Relaxed point defects in CoSSb (Pbca)

Each is one defect in a periodic cell, named by the atoms that it adds and removes. Nearby atoms may have rearranged, and its site needn't be the most stable one. Unless it was free, the lattice is the bulk crystal's, which may come from another functional.

One interstitial Sb atom (Co32S32Sb33, charge +5), loosely relaxed in r2SCAN:
97
Lattice="0 -11.8943 0 0 -5.9472 11.6427 -11.6433 -5.9472 0" pbc="T T T"
S -9.472 -16.041 0.729
S -5.056 -13.056 0.766
S -10.876 -13.032 0.774
S -9.542 -10.064 0.799
S -3.672 -10.061 0.799
S -10.879 -7.096 0.798
S -3.628 -4.124 0.823
S -4.97 -7.136 0.985
Co -8.815 -13.923 1.331
Co -11.527 -16.878 1.352
Co -2.991 -13.9 1.365
Co -11.576 -10.924 1.374
Co -5.747 -10.944 1.361
Co -8.839 -7.984 1.438
Co -2.974 -7.964 1.425
Co -5.66 -5.093 1.572
Sb -8.068 -11.63 2.078
Sb -2.187 -11.625 2.102
Sb -0.676 -8.656 2.109
Sb -0.705 -2.693 2.127
Sb -6.533 -8.704 2.165
Sb -8.028 -5.714 2.175
Sb -2.196 -5.682 2.162
Sb -6.527 -14.544 2.266
Sb -10.954 -17.568 3.748
Sb -9.491 -14.625 3.697
Sb -10.978 -11.605 3.741
Sb -5.065 -11.645 3.676
Sb -3.576 -14.578 3.77
Sb -9.481 -8.62 3.783
Sb -3.572 -8.645 3.784
Sb -5.116 -5.686 3.903
Co -8.663 -16.843 4.519
Co -0.111 -13.883 4.523
Co -8.675 -10.899 4.466
Co -2.806 -10.916 4.488
Co -0.094 -7.939 4.504
Co -5.895 -13.86 4.555
Co -2.829 -4.965 4.555
Co -5.897 -8.014 4.694
S -6.688 -10.04 4.874
S -8.027 -13.029 4.99
S -6.619 -15.973 5.147
S -2.137 -13.001 5.11
S -0.768 -10.042 5.067
S -7.986 -7.061 5.124
S -2.12 -7.059 5.107
S -0.794 -4.084 5.093
S -3.668 -10.697 6.525
S -10.906 -19.652 6.609
S -9.524 -16.657 6.6
S -3.688 -16.654 6.643
S -10.905 -13.734 6.583
S -4.992 -13.737 6.623
S -9.565 -10.733 6.561
S -5.003 -7.593 6.613
Co -5.747 -9.65 6.821
Co -8.892 -12.859 7.086
Sb -6.618 -11.955 7.147
Co -8.863 -18.741 7.178
Co -11.561 -15.828 7.173
Co -5.761 -15.742 7.237
Co -3.03 -12.838 7.212
Co -11.589 -9.87 7.17
Co -3.006 -6.879 7.187
Sb -8.095 -9.085 7.824
Sb -0.724 -12.151 7.949
Sb -2.168 -9.181 7.895
Sb -0.704 -6.202 7.94
Sb -6.593 -17.988 7.972
Sb -8.073 -15.086 7.97
Sb -2.218 -15.108 7.973
Sb -4.94 -8.966 9.263
Sb -10.991 -21.105 9.541
Sb -9.506 -18.072 9.543
Sb -9.485 -12.272 9.521
S -6.86 -11.576 9.531
Sb -3.592 -18.062 9.603
Sb -10.972 -15.167 9.583
Sb -5.13 -15.118 9.648
Sb -3.647 -12.203 9.641
Co -8.668 -9.909 10.2
Co -5.923 -18.724 10.288
Co -0.103 -12.874 10.325
Co -2.822 -9.888 10.282
Co -0.109 -6.93 10.338
Co -8.679 -15.843 10.352
Co -2.823 -15.806 10.355
Co -5.89 -13.003 10.704
S -8.011 -19.614 10.86
S -6.617 -16.695 10.936
S -0.773 -16.716 10.917
S -2.136 -13.728 10.948
S -0.797 -10.777 10.911
S -2.145 -7.799 10.908
S -8.01 -13.799 11.046
Sb -6.453 -9.989 11.291

One interstitial Sb atom (Co32S32Sb33, charge -1), loosely relaxed in r2SCAN:
97
Lattice="0 -11.8943 0 0 -5.9472 11.6427 -11.6433 -5.9472 0" pbc="T T T"
S -9.546 -16.009 0.726
S -10.911 -13.037 0.738
S -9.532 -10.062 0.725
S -10.909 -7.105 0.743
S -5.067 -13.049 0.777
S -3.705 -10.073 0.778
S -5.088 -7.102 0.762
S -3.708 -4.123 0.762
Co -11.626 -16.892 1.317
Co -8.857 -13.876 1.312
Co -11.593 -10.934 1.327
Co -5.772 -10.939 1.348
Co -8.859 -7.973 1.3
Co -3.007 -7.962 1.342
Co -3.024 -13.924 1.353
Co -5.787 -4.976 1.356
Sb -6.568 -14.585 2.087
Sb -2.247 -11.652 2.098
Sb -8.074 -11.616 2.078
Sb -6.56 -8.673 2.091
Sb -0.743 -8.664 2.07
Sb -8.103 -5.68 2.089
Sb -2.213 -5.685 2.076
Sb -0.748 -2.716 2.087
Sb -9.611 -14.487 3.603
Sb -9.579 -8.712 3.619
Sb -4.991 -5.839 3.601
Sb -11.073 -17.588 3.69
Sb -3.685 -14.617 3.732
Sb -11.002 -11.6 3.72
Sb -5.141 -11.604 3.716
Sb -3.552 -8.714 3.715
Co -8.903 -16.738 4.293
Co -5.982 -13.79 4.414
Co -8.718 -10.91 4.44
Co -5.795 -8.084 4.416
Co -0.188 -13.915 4.458
Co -2.842 -10.958 4.479
Co -0.158 -7.926 4.478
Co -2.808 -5.001 4.481
S -7.281 -15.47 4.865
S -8.055 -12.915 5.015
Sb -7.946 -7.052 5.042
S -2.202 -13.065 5.067
S -6.613 -10.063 5.051
S -0.827 -10.055 5.063
S -2.149 -7.096 5.074
S -0.805 -4.104 5.071
S -6.136 -16.88 5.636
S -10.892 -19.719 6.586
S -9.562 -16.772 6.569
S -5.082 -13.858 6.559
S -10.887 -13.789 6.564
S -9.528 -10.792 6.562
S -3.714 -10.827 6.579
S -5.049 -7.849 6.585
S -3.536 -16.775 6.665
Co -8.828 -12.903 7.141
Co -11.596 -15.888 7.164
Co -3.021 -12.923 7.171
Co -5.761 -9.955 7.16
Co -11.561 -9.925 7.168
Co -2.974 -6.983 7.19
Co -8.885 -18.848 7.298
Co -5.558 -15.955 7.38
Sb -8.02 -15.217 7.884
Sb -6.526 -12.251 7.897
Sb -0.723 -12.215 7.917
Sb -8.06 -9.252 7.917
Sb -2.243 -9.262 7.92
Sb -0.687 -6.275 7.917
Sb -2.182 -15.169 7.972
Sb -6.551 -18.23 8.064
Sb -10.961 -21.129 9.545
Sb -10.961 -15.191 9.525
Sb -9.441 -12.217 9.529
Sb -3.636 -12.214 9.544
Sb -3.617 -18.166 9.57
Sb -9.477 -18.147 9.598
Sb -5.15 -9.259 9.553
Sb -5.104 -15.169 9.65
Co -5.907 -18.892 10.347
Co -8.682 -15.878 10.288
Co -2.834 -15.877 10.335
Co -5.924 -12.9 10.306
Co -0.12 -12.903 10.303
Co -8.68 -9.935 10.284
Co -2.859 -9.943 10.295
Co -0.091 -6.966 10.283
S -7.989 -19.729 10.893
S -6.618 -16.751 10.902
S -0.787 -16.749 10.87
S -7.984 -13.771 10.858
S -2.171 -13.769 10.89
S -6.628 -10.799 10.889
S -0.801 -10.794 10.873
S -2.16 -7.839 10.886

One interstitial Sb atom (Co32S32Sb33, charge +2, atomic moments summing to 1 μB), relaxed in r2SCAN:
97
Lattice="0 -11.8943 0 0 -5.9472 11.6427 -11.6433 -5.9472 0" pbc="T T T"
S -9.572 -16.167 0.66
S -11.205 -12.946 0.712
S -4.981 -12.995 0.765
S -9.52 -10.031 0.764
S -3.661 -10.047 0.774
S -10.878 -7.102 0.773
S -5.008 -7.089 0.751
S -3.632 -4.122 0.757
Co -5.681 -5.024 1.346
Co -11.578 -16.91 1.364
Co -2.959 -13.904 1.373
Co -11.587 -10.89 1.376
Co -5.687 -10.879 1.365
Co -2.991 -7.961 1.373
Co -8.802 -7.924 1.368
Sb -8.67 -13.799 1.719
Sb -2.223 -11.628 2.119
Sb -6.474 -8.56 2.114
Sb -8.005 -5.65 2.124
Sb -2.22 -5.671 2.132
Sb -0.688 -2.686 2.131
Sb -6.15 -14.677 2.17
Sb -7.931 -11.229 2.241
Sb -0.728 -8.688 2.175
Sb -10.95 -17.581 3.743
Sb -3.529 -14.585 3.793
Sb -10.956 -11.599 3.764
Sb -5.094 -11.611 3.776
Sb -9.429 -8.596 3.766
Sb -3.603 -8.644 3.757
Sb -5.096 -5.687 3.76
Sb -9.528 -14.678 4.148
Co -8.633 -16.899 4.543
Co -5.85 -13.9 4.529
Co -0.076 -13.892 4.509
Co -2.817 -10.917 4.508
Co -5.89 -7.95 4.51
Co -2.815 -4.978 4.513
Co -8.663 -10.863 4.55
Co -0.131 -7.933 4.559
S -6.566 -16.01 5.091
S -7.927 -13.009 5.096
S -2.107 -13.007 5.104
S -0.783 -10.057 5.1
S -6.586 -10.042 5.109
S -7.936 -7.083 5.102
S -2.147 -7.074 5.096
S -0.776 -4.099 5.087
S -10.855 -19.722 6.602
S -9.492 -16.764 6.634
S -3.678 -16.746 6.608
S -5.025 -13.77 6.614
S -9.511 -10.802 6.617
S -3.674 -10.793 6.603
S -5.025 -7.825 6.602
S -10.882 -13.761 6.653
Co -8.801 -18.86 7.195
Co -11.554 -15.872 7.185
Co -5.721 -15.874 7.181
Co -8.804 -12.908 7.195
Co -2.982 -12.896 7.178
Co -11.565 -9.93 7.168
Co -5.723 -9.926 7.184
Co -2.977 -6.956 7.181
Sb -6.492 -18.15 7.921
Sb -8.011 -15.183 7.949
Sb -2.221 -15.174 7.93
Sb -6.504 -12.21 7.941
Sb -0.688 -12.203 7.911
Sb -8.02 -9.239 7.931
Sb -2.201 -9.233 7.931
Sb -0.71 -6.246 7.954
Sb -10.976 -21.183 9.515
Sb -9.465 -18.096 9.534
Sb -9.43 -12.261 9.545
Sb -3.606 -12.212 9.549
Sb -5.071 -9.259 9.534
Sb -3.565 -18.151 9.554
Sb -10.943 -15.182 9.561
Sb -5.115 -15.197 9.561
Co -5.83 -18.837 10.253
Co -8.641 -15.865 10.321
Co -2.826 -15.88 10.307
Co -5.88 -12.924 10.305
Co -0.193 -12.876 10.273
Co -8.611 -10.041 10.264
Co -2.813 -9.926 10.307
Co -0.079 -6.963 10.316
S -7.608 -19.988 10.763
S -6.576 -16.757 10.894
S -0.781 -16.753 10.905
S -7.947 -13.773 10.907
S -2.188 -13.787 10.883
S -6.539 -10.86 10.881
S -0.8 -10.765 10.876
S -2.124 -7.828 10.901
Co -9.685 -19.824 11.224

One interstitial Sb atom (Co32S32Sb33, charge +4, atomic moments summing to 1 μB), loosely relaxed in r2SCAN:
97
Lattice="0 -11.8943 0 0 -5.9472 11.6427 -11.6433 -5.9472 0" pbc="T T T"
S -9.482 -16.035 0.736
S -10.876 -13.029 0.775
S -5.053 -13.044 0.771
S -9.539 -10.061 0.798
S -3.675 -10.053 0.801
S -10.883 -7.093 0.801
S -3.629 -4.119 0.826
S -4.971 -7.125 0.974
Co -8.813 -13.917 1.333
Co -11.537 -16.875 1.356
Co -2.99 -13.894 1.37
Co -11.574 -10.92 1.375
Co -5.75 -10.933 1.367
Co -8.839 -7.979 1.437
Co -2.973 -7.956 1.423
Co -5.658 -5.073 1.557
Sb -8.068 -11.621 2.087
Sb -2.196 -11.618 2.107
Sb -0.68 -8.651 2.111
Sb -0.705 -2.691 2.131
Sb -6.531 -8.682 2.178
Sb -8.028 -5.706 2.172
Sb -2.194 -5.676 2.161
Sb -6.522 -14.54 2.253
Sb -10.957 -17.563 3.747
Sb -9.492 -14.622 3.696
Sb -10.981 -11.606 3.742
Sb -5.077 -11.632 3.69
Sb -3.58 -14.57 3.768
Sb -9.477 -8.625 3.782
Sb -3.577 -8.631 3.78
Sb -5.119 -5.679 3.883
Co -8.67 -16.841 4.515
Co -5.897 -13.861 4.548
Co -0.109 -13.879 4.522
Co -8.692 -10.907 4.468
Co -2.812 -10.908 4.491
Co -0.095 -7.938 4.501
Co -2.83 -4.957 4.545
Co -5.903 -7.978 4.632
S -6.674 -10.04 4.894
S -8.031 -13.032 4.991
S -6.62 -15.974 5.137
S -2.138 -12.997 5.108
S -0.771 -10.038 5.07
S -7.987 -7.056 5.109
S -2.129 -7.054 5.107
S -0.793 -4.081 5.091
S -3.664 -10.702 6.54
S -10.903 -19.655 6.61
S -9.522 -16.662 6.602
S -3.683 -16.662 6.637
S -4.988 -13.75 6.619
S -10.906 -13.735 6.584
S -9.558 -10.735 6.569
S -5.014 -7.593 6.608
Co -5.734 -9.689 6.879
Co -8.891 -12.866 7.089
Sb -6.609 -11.967 7.136
Co -8.855 -18.749 7.178
Co -11.562 -15.83 7.177
Co -5.757 -15.755 7.23
Co -3.026 -12.842 7.212
Co -11.59 -9.871 7.173
Co -2.984 -6.874 7.203
Sb -8.081 -9.093 7.839
Sb -2.171 -9.177 7.905
Sb -0.699 -6.202 7.942
Sb -6.576 -18.01 7.962
Sb -8.065 -15.094 7.968
Sb -2.222 -15.116 7.97
Sb -0.723 -12.152 7.95
Sb -4.943 -8.982 9.272
Sb -10.999 -21.105 9.537
Sb -9.501 -18.073 9.54
Sb -9.48 -12.27 9.525
S -6.868 -11.62 9.519
Sb -3.589 -18.069 9.599
Sb -10.969 -15.17 9.584
Sb -5.131 -15.131 9.639
Sb -3.645 -12.204 9.635
Co -8.693 -9.894 10.215
Co -5.918 -18.731 10.295
Co -0.101 -12.873 10.323
Co -2.82 -9.891 10.292
Co -0.105 -6.931 10.34
Co -8.676 -15.845 10.35
Co -2.827 -15.809 10.356
Co -5.88 -13.017 10.686
S -8.009 -19.608 10.867
S -6.616 -16.699 10.937
S -0.779 -16.718 10.918
S -2.136 -13.727 10.946
S -0.795 -10.776 10.914
S -2.143 -7.799 10.913
S -8.008 -13.806 11.052
Sb -6.473 -10.021 11.264

One interstitial S atom (Co32S33Sb32, charge +2), loosely relaxed in r2SCAN:
97
Lattice="0 -11.8943 0 0 -5.9472 11.6427 -11.6433 -5.9472 0" pbc="T T T"
S -5.1 -6.986 0.734
S -9.53 -15.973 0.812
S -10.893 -13.001 0.779
S -5.065 -12.992 0.78
S -9.529 -10.025 0.771
S -3.695 -10.019 0.77
S -10.888 -7.061 0.781
S -3.643 -4.082 0.82
Co -11.577 -16.843 1.363
Co -2.997 -13.874 1.367
Co -8.844 -13.844 1.374
Co -11.579 -10.9 1.366
Co -5.759 -10.883 1.351
Co -8.826 -7.93 1.36
Co -3.021 -7.913 1.352
Co -5.716 -4.924 1.536
Sb -8.063 -11.557 2.109
Sb -2.23 -11.588 2.104
Sb -6.516 -8.591 2.096
Sb -0.721 -8.611 2.11
Sb -2.214 -5.657 2.137
Sb -0.705 -2.671 2.116
Sb -6.542 -14.441 2.245
Sb -8.057 -5.659 2.153
Sb -10.967 -17.543 3.742
Sb -9.464 -14.564 3.747
Sb -10.962 -11.593 3.743
Sb -5.123 -11.581 3.733
Sb -9.441 -8.613 3.739
Sb -3.616 -8.609 3.733
Sb -3.589 -14.567 3.751
Sb -5.109 -5.661 3.825
Co -8.67 -16.837 4.499
Co -5.884 -13.86 4.533
Co -0.09 -13.877 4.497
Co -8.667 -10.889 4.49
Co -2.832 -10.891 4.482
Co -5.912 -7.922 4.497
Co -0.1 -7.926 4.499
Co -2.82 -4.952 4.523
S -6.614 -10.014 5.029
S -6.61 -15.978 5.096
S -7.975 -13 5.07
S -2.129 -12.996 5.071
S -0.788 -10.026 5.072
S -2.143 -7.06 5.084
S -7.97 -7.049 5.07
S -0.776 -4.08 5.088
S -10.876 -19.69 6.589
S -9.527 -16.703 6.586
S -3.678 -16.736 6.609
S -4.974 -13.82 6.563
S -10.885 -13.748 6.595
S -9.516 -10.77 6.593
S -3.683 -10.777 6.568
S -5.055 -7.784 6.581
Co -5.73 -9.893 7.088
Co -8.837 -18.806 7.159
Co -5.734 -15.868 7.177
Co -11.573 -15.849 7.174
Co -8.836 -12.879 7.163
Co -2.989 -12.895 7.163
Co -11.554 -9.903 7.179
Co -3 -6.94 7.187
Sb -6.505 -12.228 7.673
Sb -6.541 -18.118 7.918
Sb -8.044 -15.167 7.929
Sb -2.205 -15.167 7.934
Sb -0.711 -12.187 7.922
Sb -8.044 -9.158 7.861
Sb -2.216 -9.224 7.916
Sb -0.707 -6.239 7.929
Sb -9.486 -18.092 9.518
Sb -5.108 -15.229 9.543
Sb -3.631 -12.219 9.541
Sb -5.036 -9.13 9.452
Sb -10.954 -21.12 9.56
Sb -3.602 -18.127 9.573
Sb -10.978 -15.17 9.562
Sb -9.471 -12.248 9.556
S -6.77 -11.15 10.006
Co -5.934 -18.791 10.293
Co -2.816 -15.856 10.314
Co -8.681 -15.85 10.305
Co -5.935 -13.026 10.259
Co -0.095 -12.883 10.309
Co -2.854 -9.92 10.316
Co -0.098 -6.928 10.321
Co -8.602 -9.883 10.366
S -8.044 -19.579 10.878
S -6.616 -16.721 10.899
S -0.777 -16.718 10.91
S -7.991 -13.81 10.901
S -2.157 -13.748 10.893
S -0.795 -10.785 10.906
S -2.152 -7.81 10.907
S -6.535 -9.883 11.604

One interstitial S atom (Co32S33Sb32, charge +4), loosely relaxed in r2SCAN:
97
Lattice="0 -11.8943 0 0 -5.9472 11.6427 -11.6433 -5.9472 0" pbc="T T T"
S -6.547 -3.931 0.017
S -9.524 -15.984 0.804
S -10.899 -13.005 0.781
S -5.069 -13.012 0.777
S -9.535 -10.029 0.773
S -3.687 -10.036 0.769
S -10.877 -7.069 0.781
S -5.096 -7.006 0.752
S -3.658 -4.097 0.808
Co -5.746 -10.906 1.349
Co -11.561 -16.851 1.355
Co -8.853 -13.861 1.368
Co -3 -13.89 1.357
Co -11.585 -10.907 1.365
Co -8.814 -7.943 1.382
Co -3.03 -7.925 1.355
Co -5.736 -4.979 1.563
Sb -8.068 -11.579 2.088
Sb -2.211 -11.607 2.092
Sb -6.508 -8.634 2.1
Sb -0.719 -8.624 2.107
Sb -2.225 -5.668 2.132
Sb -0.706 -2.677 2.11
Sb -8.069 -5.678 2.171
Sb -6.552 -14.459 2.254
Sb -10.965 -17.554 3.743
Sb -9.477 -14.585 3.742
Sb -3.584 -14.587 3.748
Sb -10.97 -11.601 3.739
Sb -5.09 -11.633 3.692
Sb -3.601 -8.638 3.743
Sb -9.457 -8.619 3.751
Sb -5.11 -5.692 3.866
Co -8.667 -16.847 4.517
Co -5.884 -13.875 4.536
Co -0.097 -13.884 4.5
Co -8.658 -10.9 4.483
Co -2.818 -10.914 4.47
Co -0.105 -7.932 4.503
Co -2.827 -4.972 4.538
Co -5.899 -8.038 4.655
S -6.671 -10.089 4.958
S -6.613 -15.992 5.116
S -7.983 -13.018 5.056
S -2.128 -13.009 5.069
S -0.784 -10.038 5.068
S -7.978 -7.077 5.111
S -2.135 -7.069 5.091
S -0.781 -4.087 5.089
S -3.686 -10.746 6.525
S -10.886 -19.678 6.592
S -9.532 -16.685 6.589
S -3.676 -16.708 6.622
S -4.981 -13.789 6.56
S -10.887 -13.738 6.591
S -9.534 -10.758 6.576
S -5.005 -7.703 6.632
Co -5.759 -9.775 6.905
Co -8.844 -12.856 7.146
Co -8.856 -18.779 7.172
Co -11.573 -15.84 7.17
Co -5.737 -15.829 7.189
Co -2.996 -12.882 7.156
Co -11.551 -9.894 7.175
Co -3.013 -6.924 7.185
Sb -6.527 -12.182 7.633
Sb -8.069 -9.13 7.83
Sb -8.057 -15.137 7.937
Sb -2.197 -15.147 7.937
Sb -0.713 -12.175 7.922
Sb -2.207 -9.214 7.899
Sb -0.705 -6.227 7.934
Sb -6.573 -18.062 7.956
Sb -5.05 -9.108 9.416
Sb -9.495 -18.081 9.533
Sb -3.614 -12.22 9.541
Sb -10.949 -21.114 9.561
Sb -3.6 -18.112 9.588
Sb -10.978 -15.161 9.564
Sb -5.1 -15.211 9.557
Sb -9.46 -12.231 9.558
S -6.676 -11.08 9.985
Co -5.944 -18.785 10.297
Co -8.678 -15.835 10.316
Co -2.809 -15.843 10.318
Co -5.91 -13.001 10.27
Co -0.098 -12.877 10.317
Co -8.563 -9.892 10.344
Co -2.867 -9.915 10.288
Co -0.091 -6.926 10.319
S -8.046 -19.585 10.877
S -6.612 -16.713 10.907
S -0.766 -16.716 10.908
S -7.968 -13.783 10.91
S -2.15 -13.747 10.905
S -0.805 -10.78 10.9
S -2.152 -7.811 10.9

One interstitial S atom (Co32S33Sb32, charge +1, atomic moments summing to 1 μB), loosely relaxed in r2SCAN:
97
Lattice="0 -11.8943 0 0 -5.9472 11.6427 -11.6433 -5.9472 0" pbc="T T T"
S -6.507 -3.912 0.01
S -5.087 -6.992 0.742
S -9.52 -15.979 0.799
S -10.89 -13.005 0.773
S -5.064 -12.99 0.78
S -9.524 -10.023 0.767
S -3.693 -10.021 0.771
S -10.885 -7.06 0.777
S -3.632 -4.095 0.83
Co -11.576 -16.847 1.367
Co -2.997 -13.877 1.369
Co -8.839 -13.846 1.375
Co -11.572 -10.904 1.364
Co -5.757 -10.88 1.354
Co -8.825 -7.928 1.358
Co -3.016 -7.917 1.354
Co -5.664 -4.937 1.565
Sb -8.06 -11.56 2.103
Sb -2.228 -11.592 2.104
Sb -6.516 -8.589 2.096
Sb -0.716 -8.616 2.107
Sb -8.04 -5.65 2.139
Sb -2.204 -5.661 2.142
Sb -0.702 -2.672 2.11
Sb -6.537 -14.441 2.252
Sb -10.961 -17.542 3.737
Sb -9.46 -14.563 3.741
Sb -10.957 -11.595 3.74
Sb -5.123 -11.581 3.731
Sb -9.44 -8.612 3.735
Sb -3.617 -8.613 3.733
Sb -3.59 -14.571 3.753
Sb -5.1 -5.67 3.838
Co -8.67 -16.835 4.494
Co -5.879 -13.859 4.537
Co -0.089 -13.876 4.49
Co -8.666 -10.89 4.483
Co -2.832 -10.893 4.482
Co -5.912 -7.926 4.5
Co -0.097 -7.929 4.497
Co -2.816 -4.958 4.527
S -6.615 -10.019 5.026
S -6.607 -15.979 5.097
S -7.971 -13.001 5.071
S -2.13 -12.998 5.072
S -0.786 -10.029 5.072
S -2.141 -7.065 5.086
S -7.971 -7.048 5.066
S -0.775 -4.082 5.077
S -10.88 -19.689 6.585
S -9.527 -16.699 6.585
S -3.681 -16.737 6.611
S -4.983 -13.812 6.573
S -10.886 -13.746 6.595
S -9.523 -10.768 6.584
S -3.688 -10.776 6.57
S -5.057 -7.788 6.586
Co -5.729 -9.892 7.091
Co -8.839 -18.804 7.154
Co -5.737 -15.867 7.181
Co -11.577 -15.847 7.176
Co -8.837 -12.878 7.16
Co -2.991 -12.893 7.167
Co -11.571 -9.902 7.167
Co -3 -6.943 7.188
Sb -6.512 -12.217 7.705
Sb -6.543 -18.12 7.92
Sb -8.047 -15.161 7.931
Sb -2.213 -15.167 7.934
Sb -0.712 -12.185 7.923
Sb -8.05 -9.161 7.855
Sb -2.222 -9.228 7.923
Sb -0.711 -6.237 7.931
Sb -10.977 -21.118 9.539
Sb -9.479 -18.096 9.523
Sb -5.111 -15.225 9.55
Sb -9.485 -12.223 9.542
Sb -3.635 -12.213 9.546
Sb -5.066 -9.148 9.474
Sb -3.607 -18.127 9.572
Sb -10.977 -15.167 9.563
S -6.775 -11.138 10.039
Co -5.928 -18.789 10.286
Co -2.82 -15.856 10.314
Co -8.685 -15.845 10.302
Co -5.917 -13.024 10.266
Co -0.1 -12.881 10.304
Co -8.661 -9.868 10.296
Co -2.859 -9.921 10.321
Co -0.105 -6.935 10.318
S -8.045 -19.6 10.864
S -6.616 -16.715 10.899
S -0.778 -16.721 10.905
S -7.996 -13.795 10.894
S -2.157 -13.747 10.893
S -0.795 -10.783 10.905
S -2.158 -7.81 10.906

Co in place of one Sb atom (Co33S32Sb31, charge +2, atomic moments summing to 3.9 μB), loosely relaxed in r2SCAN:
96
Lattice="0 -11.8943 0 0 -5.9472 11.6427 -11.6433 -5.9472 0" pbc="T T T"
S -9.494 -15.996 0.71
S -10.856 -13.034 0.747
S -5.031 -13.048 0.759
S -9.503 -10.071 0.752
S -3.668 -10.089 0.77
S -10.836 -7.086 0.778
S -5.041 -7.104 0.753
S -3.691 -4.121 0.756
Co -11.522 -16.847 1.25
Co -8.805 -13.909 1.318
Co -2.973 -13.91 1.337
Co -11.559 -10.934 1.33
Co -5.728 -10.941 1.327
Co -8.801 -7.966 1.322
Co -2.982 -7.968 1.329
Co -5.76 -4.997 1.329
Sb -6.524 -14.599 2.093
Sb -8.028 -11.622 2.086
Sb -2.135 -11.632 2.125
Sb -6.515 -8.653 2.095
Sb -0.691 -8.649 2.079
Sb -8.091 -5.695 2.088
Sb -2.21 -5.667 2.093
Sb -0.68 -2.674 2.111
Sb -9.452 -14.647 3.695
Sb -3.599 -14.604 3.73
Sb -10.942 -11.626 3.721
Sb -5.119 -11.636 3.722
Sb -3.595 -8.667 3.731
Sb -9.448 -8.587 3.717
Sb -5.138 -5.682 3.72
Co -10.999 -17.272 3.82
Co -8.661 -16.956 4.482
Co -5.897 -13.906 4.473
Co -0.09 -13.906 4.537
Co -8.651 -10.927 4.467
Co -2.821 -10.948 4.478
Co -5.89 -7.97 4.48
Co -0.077 -7.98 4.478
Co -2.834 -4.996 4.477
S -7.964 -13.052 5.049
S -6.579 -15.992 5.071
S -2.141 -13.046 5.081
S -6.592 -10.069 5.054
S -0.767 -10.129 5.055
S -7.915 -7.112 5.081
S -2.131 -7.103 5.07
S -0.785 -4.129 5.055
S -10.85 -19.659 6.578
S -9.52 -16.725 6.581
S -3.682 -16.72 6.575
S -10.862 -13.753 6.565
S -5.042 -13.747 6.575
S -9.505 -10.763 6.556
S -3.682 -10.772 6.571
S -5.03 -7.804 6.58
Co -8.814 -12.876 7.143
Co -11.566 -9.885 7.13
Co -8.802 -18.826 7.164
Co -11.559 -15.84 7.169
Co -5.729 -15.842 7.167
Co -2.998 -12.873 7.167
Co -5.731 -9.9 7.158
Co -2.983 -6.926 7.167
Sb -6.503 -18.125 7.914
Sb -8.036 -15.156 7.902
Sb -2.219 -15.153 7.91
Sb -6.513 -12.178 7.902
Sb -0.699 -12.17 7.917
Sb -8.026 -9.209 7.9
Sb -2.212 -9.206 7.907
Sb -0.684 -6.223 7.902
Sb -10.941 -21.089 9.516
Sb -9.424 -18.121 9.542
Sb -10.94 -15.14 9.55
Sb -9.425 -12.177 9.534
Sb -3.609 -12.173 9.548
Sb -5.118 -9.204 9.542
Sb -3.604 -18.124 9.55
Sb -5.114 -15.151 9.55
Co -5.892 -18.806 10.311
Co -8.654 -15.841 10.299
Co -2.827 -15.835 10.312
Co -5.901 -12.861 10.307
Co -0.076 -12.857 10.304
Co -8.647 -9.886 10.278
Co -2.829 -9.886 10.307
Co -0.071 -6.896 10.32
S -0.792 -16.695 10.839
S -7.945 -19.676 10.872
S -6.593 -16.701 10.884
S -7.952 -13.733 10.875
S -2.127 -13.723 10.884
S -6.601 -10.754 10.876
S -0.777 -10.748 10.885
S -2.125 -7.779 10.888
